Relaxed structures from a DFT study of SiH2Cl2 adsorbed on Ge(100)-(2×1), with one Cl on each dimer atom

They can include metastable forms and reference structures, such as a clean host or a free molecule. Learned potentials proposed many of the starting structures, and made any amorphous part.

A slab (Cl10Ge56H18Si), relaxed in r2SCAN+rVV10 with the first 32 atoms held:
85
Lattice="11.3135 0 0 0 11.3135 0 0 0 32" pbc="T T F"
H 3.676 0.848 5.005
H 9.331 0.846 5
H 4.809 1.98 5.005
H 10.467 1.982 5
H 0.846 3.675 5
H 6.505 3.676 5.005
H 1.982 4.811 5
H 7.637 4.809 5.005
H 3.675 6.503 5
H 9.333 6.505 5.005
H 4.811 7.639 5
H 10.465 7.637 5.005
H 0.848 9.333 5.005
H 6.503 9.331 5
H 1.98 10.465 5.005
H 7.639 10.467 5
Ge 2.828 0 5.937
Ge 8.485 0 5.937
Ge 0 2.828 5.937
Ge 5.657 2.828 5.937
Ge 2.828 5.657 5.937
Ge 8.485 5.657 5.937
Ge 0 8.485 5.937
Ge 5.657 8.485 5.937
Ge 1.414 1.414 7.351
Ge 7.071 1.414 7.351
Ge 4.243 4.243 7.351
Ge 9.899 4.243 7.351
Ge 1.414 7.071 7.351
Ge 7.071 7.071 7.351
Ge 4.243 9.899 7.351
Ge 9.899 9.899 7.351
Ge 11.295 0.019 8.757
Ge 2.809 2.847 8.758
Ge 8.506 2.809 8.757
Ge 0.02 5.636 8.757
Ge 5.638 5.677 8.757
Ge 2.848 8.466 8.757
Ge 8.464 8.505 8.757
Ge 5.675 11.294 8.758
Ge 4.242 1.413 10.096
Ge 7.072 4.244 10.091
Ge 9.896 7.068 10.089
Ge 1.415 9.9 10.093
Ge 9.901 1.415 10.243
Ge 1.415 4.241 10.244
Ge 4.243 7.073 10.243
Ge 7.069 9.899 10.244
Ge 5.659 2.83 11.463
Ge 8.485 5.656 11.467
Ge 11.311 8.482 11.457
Ge 2.828 11.312 11.473
Ge 8.486 0.001 11.695
Ge 0.001 2.826 11.701
Ge 2.829 5.657 11.695
Ge 5.655 8.486 11.701
Ge 1.481 1.351 13.018
Ge 7.01 1.481 13.004
Ge 4.31 4.181 13.004
Ge 9.837 4.306 13.009
Ge 7.135 7.008 13.009
Ge 1.346 7.136 12.999
Ge 9.965 9.831 12.999
Ge 4.18 9.966 13.019
Ge 5.144 0.527 14.267
Ge 3.356 2.315 14.266
Ge 7.963 3.352 14.263
Ge 6.181 5.135 14.263
Ge 10.792 6.18 14.261
Ge 9.009 7.963 14.261
Ge 2.306 8.997 14.266
Ge 0.513 10.79 14.266
Cl 11.177 0.035 16.246
Cl 2.864 8.348 16.246
Cl 8.477 2.842 16.286
Cl 2.825 2.891 16.268
Cl 5.671 5.648 16.286
Cl 11.308 5.661 16.282
Cl 8.49 8.479 16.282
Cl 5.719 11.311 16.268
H 2.81 11.295 17.188
Si 2.489 10.977 18.587
H 1.459 9.937 18.735
Cl 1.817 1.37 19.487
Cl 4.198 10.33 19.5

A slab (Cl10Ge56H18Si), relaxed in r2SCAN+rVV10 with the first 32 atoms held:
85
Lattice="11.3135 0 0 0 11.3135 0 0 0 32" pbc="T T F"
H 3.676 0.848 5.005
H 9.331 0.846 5
H 4.809 1.98 5.005
H 10.467 1.982 5
H 0.846 3.675 5
H 6.505 3.676 5.005
H 1.982 4.811 5
H 7.637 4.809 5.005
H 3.675 6.503 5
H 9.333 6.505 5.005
H 4.811 7.639 5
H 10.465 7.637 5.005
H 0.848 9.333 5.005
H 6.503 9.331 5
H 1.98 10.465 5.005
H 7.639 10.467 5
Ge 2.828 0 5.937
Ge 8.485 0 5.937
Ge 0 2.828 5.937
Ge 5.657 2.828 5.937
Ge 2.828 5.657 5.937
Ge 8.485 5.657 5.937
Ge 0 8.485 5.937
Ge 5.657 8.485 5.937
Ge 1.414 1.414 7.351
Ge 7.071 1.414 7.351
Ge 4.243 4.243 7.351
Ge 9.899 4.243 7.351
Ge 1.414 7.071 7.351
Ge 7.071 7.071 7.351
Ge 4.243 9.899 7.351
Ge 9.899 9.899 7.351
Ge 11.293 0.02 8.757
Ge 2.807 2.848 8.757
Ge 8.504 2.81 8.757
Ge 0.018 5.638 8.758
Ge 5.638 5.677 8.757
Ge 2.848 8.466 8.757
Ge 8.466 8.504 8.758
Ge 5.676 11.292 8.757
Ge 4.238 1.411 10.089
Ge 7.071 4.243 10.093
Ge 9.898 7.07 10.097
Ge 1.414 9.9 10.091
Ge 9.899 1.415 10.243
Ge 1.412 4.243 10.244
Ge 4.243 7.071 10.243
Ge 7.07 9.897 10.245
Ge 2.827 -0.001 11.468
Ge 5.653 2.825 11.457
Ge 8.483 5.655 11.473
Ge 0.001 8.487 11.465
Ge 8.485 0 11.696
Ge 11.311 2.829 11.701
Ge 2.828 5.657 11.696
Ge 5.657 8.482 11.701
Ge 1.476 1.35 13.012
Ge 7 1.477 12.999
Ge 4.306 4.173 13
Ge 9.834 4.308 13.018
Ge 7.136 7.005 13.018
Ge 1.351 7.136 13.006
Ge 9.963 9.836 13.008
Ge 4.178 9.96 13.01
Ge 5.133 0.521 14.262
Ge 3.35 2.305 14.263
Ge 7.961 3.338 14.266
Ge 6.168 5.132 14.268
Ge 10.797 6.181 14.268
Ge 9.01 7.967 14.268
Ge 2.306 9.006 14.264
Ge 0.523 10.789 14.265
Cl 8.522 2.68 16.243
Cl 5.516 5.694 16.246
Cl 5.653 0.003 16.282
Cl 2.833 2.82 16.284
Cl 0.053 5.645 16.27
Cl 2.818 8.495 16.288
Cl 8.473 8.528 16.273
Cl 0.016 11.297 16.29
H 8.457 5.62 17.2
Si 8.136 5.283 18.594
H 7.083 4.264 18.732
Cl 9.836 4.579 19.485
Cl 7.51 6.991 19.525

A slab (Cl10Ge56H18Si), relaxed in r2SCAN+rVV10 with the first 32 atoms held:
85
Lattice="11.3135 0 0 0 11.3135 0 0 0 32" pbc="T T F"
H 3.676 0.848 5.005
H 9.331 0.846 5
H 4.809 1.98 5.005
H 10.467 1.982 5
H 0.846 3.675 5
H 6.505 3.676 5.005
H 1.982 4.811 5
H 7.637 4.809 5.005
H 3.675 6.503 5
H 9.333 6.505 5.005
H 4.811 7.639 5
H 10.465 7.637 5.005
H 0.848 9.333 5.005
H 6.503 9.331 5
H 1.98 10.465 5.005
H 7.639 10.467 5
Ge 2.828 0 5.937
Ge 8.485 0 5.937
Ge 0 2.828 5.937
Ge 5.657 2.828 5.937
Ge 2.828 5.657 5.937
Ge 8.485 5.657 5.937
Ge 0 8.485 5.937
Ge 5.657 8.485 5.937
Ge 1.414 1.414 7.351
Ge 7.071 1.414 7.351
Ge 4.243 4.243 7.351
Ge 9.899 4.243 7.351
Ge 1.414 7.071 7.351
Ge 7.071 7.071 7.351
Ge 4.243 9.899 7.351
Ge 9.899 9.899 7.351
Ge 11.292 0.019 8.757
Ge 2.81 2.848 8.758
Ge 8.503 2.809 8.758
Ge 0.021 5.637 8.757
Ge 5.638 5.675 8.758
Ge 2.848 8.464 8.757
Ge 8.465 8.506 8.757
Ge 5.676 11.296 8.758
Ge 4.244 1.416 10.096
Ge 7.069 4.241 10.096
Ge 9.902 7.073 10.089
Ge 1.412 9.897 10.089
Ge 9.897 1.414 10.243
Ge 1.416 4.243 10.243
Ge 4.242 7.069 10.243
Ge 7.071 9.901 10.243
Ge 5.656 2.83 11.478
Ge 8.489 5.659 11.459
Ge 0 8.485 11.466
Ge 2.827 11.309 11.459
Ge 8.483 0.002 11.7
Ge -0.001 2.829 11.694
Ge 2.829 5.656 11.701
Ge 5.656 8.486 11.694
Ge 1.476 1.345 12.999
Ge 7.007 1.478 13.021
Ge 4.304 4.18 13.024
Ge 9.837 4.31 13.003
Ge 7.139 7.009 12.999
Ge 1.35 7.135 13.009
Ge 9.962 9.836 13.008
Ge 4.176 9.962 13.003
Ge 5.133 0.511 14.269
Ge 3.341 2.297 14.263
Ge 7.974 3.351 14.269
Ge 6.188 5.143 14.262
Ge 10.79 6.18 14.262
Ge 9.008 7.963 14.262
Ge 2.305 9.008 14.263
Ge 0.521 10.791 14.262
Cl 2.714 2.816 16.26
Cl 8.565 2.831 16.268
Cl 11.308 5.667 16.284
Cl 5.668 5.773 16.259
Cl 2.818 8.492 16.285
Cl 8.495 8.484 16.282
Cl 5.655 11.235 16.268
Cl 0 11.305 16.282
H 5.68 2.808 17.251
Si 5.338 3.158 18.637
H 4.3 4.197 18.742
Cl 4.662 1.472 19.57
Cl 7.029 3.838 19.558

A slab (Cl10Ge56H18Si), relaxed in r2SCAN+rVV10 with the first 32 atoms held:
85
Lattice="11.3135 0 0 0 11.3135 0 0 0 32" pbc="T T F"
H 3.676 0.848 5.005
H 9.331 0.846 5
H 4.809 1.98 5.005
H 10.467 1.982 5
H 0.846 3.675 5
H 6.505 3.676 5.005
H 1.982 4.811 5
H 7.637 4.809 5.005
H 3.675 6.503 5
H 9.333 6.505 5.005
H 4.811 7.639 5
H 10.465 7.637 5.005
H 0.848 9.333 5.005
H 6.503 9.331 5
H 1.98 10.465 5.005
H 7.639 10.467 5
Ge 2.828 0 5.937
Ge 8.485 0 5.937
Ge 0 2.828 5.937
Ge 5.657 2.828 5.937
Ge 2.828 5.657 5.937
Ge 8.485 5.657 5.937
Ge 0 8.485 5.937
Ge 5.657 8.485 5.937
Ge 1.414 1.414 7.351
Ge 7.071 1.414 7.351
Ge 4.243 4.243 7.351
Ge 9.899 4.243 7.351
Ge 1.414 7.071 7.351
Ge 7.071 7.071 7.351
Ge 4.243 9.899 7.351
Ge 9.899 9.899 7.351
Ge 11.295 0.019 8.758
Ge 2.809 2.847 8.757
Ge 8.507 2.809 8.756
Ge 0.02 5.636 8.757
Ge 5.638 5.678 8.756
Ge 2.848 8.467 8.758
Ge 8.465 8.504 8.757
Ge 5.675 11.293 8.757
Ge 4.241 1.413 10.094
Ge 7.074 4.245 10.088
Ge 9.898 7.069 10.09
Ge 1.416 9.901 10.095
Ge 9.901 1.414 10.243
Ge 1.414 4.241 10.242
Ge 4.243 7.072 10.243
Ge 7.07 9.899 10.242
Ge 2.829 0 11.476
Ge 5.66 2.831 11.457
Ge 8.485 5.657 11.466
Ge -0.001 8.482 11.461
Ge 8.485 -0.001 11.693
Ge 0.002 2.827 11.7
Ge 2.828 5.656 11.694
Ge 5.656 8.486 11.699
Ge 1.477 1.35 13.021
Ge 7.008 1.482 12.998
Ge 4.311 4.179 12.998
Ge 9.836 4.306 13.008
Ge 7.133 7.008 13.008
Ge 1.349 7.132 13.003
Ge 9.961 9.832 13.001
Ge 4.179 9.961 13.018
Ge 5.148 0.521 14.264
Ge 3.359 2.312 14.262
Ge 7.961 3.351 14.259
Ge 6.179 5.134 14.261
Ge 10.79 6.179 14.261
Ge 9.007 7.961 14.261
Ge 2.306 8.996 14.267
Ge 0.517 10.782 14.262
Cl 8.48 2.834 16.279
Cl 2.83 2.94 16.256
Cl 5.663 5.653 16.281
Cl 11.303 5.663 16.282
Cl 2.829 8.42 16.27
Cl 8.491 8.475 16.282
Cl 5.758 11.306 16.256
Cl 11.228 11.304 16.265
H 2.897 11.301 17.273
Si 2.624 0.322 18.677
H 1.496 1.253 18.847
Cl 4.296 1.177 19.48
Cl 2.188 9.902 19.664
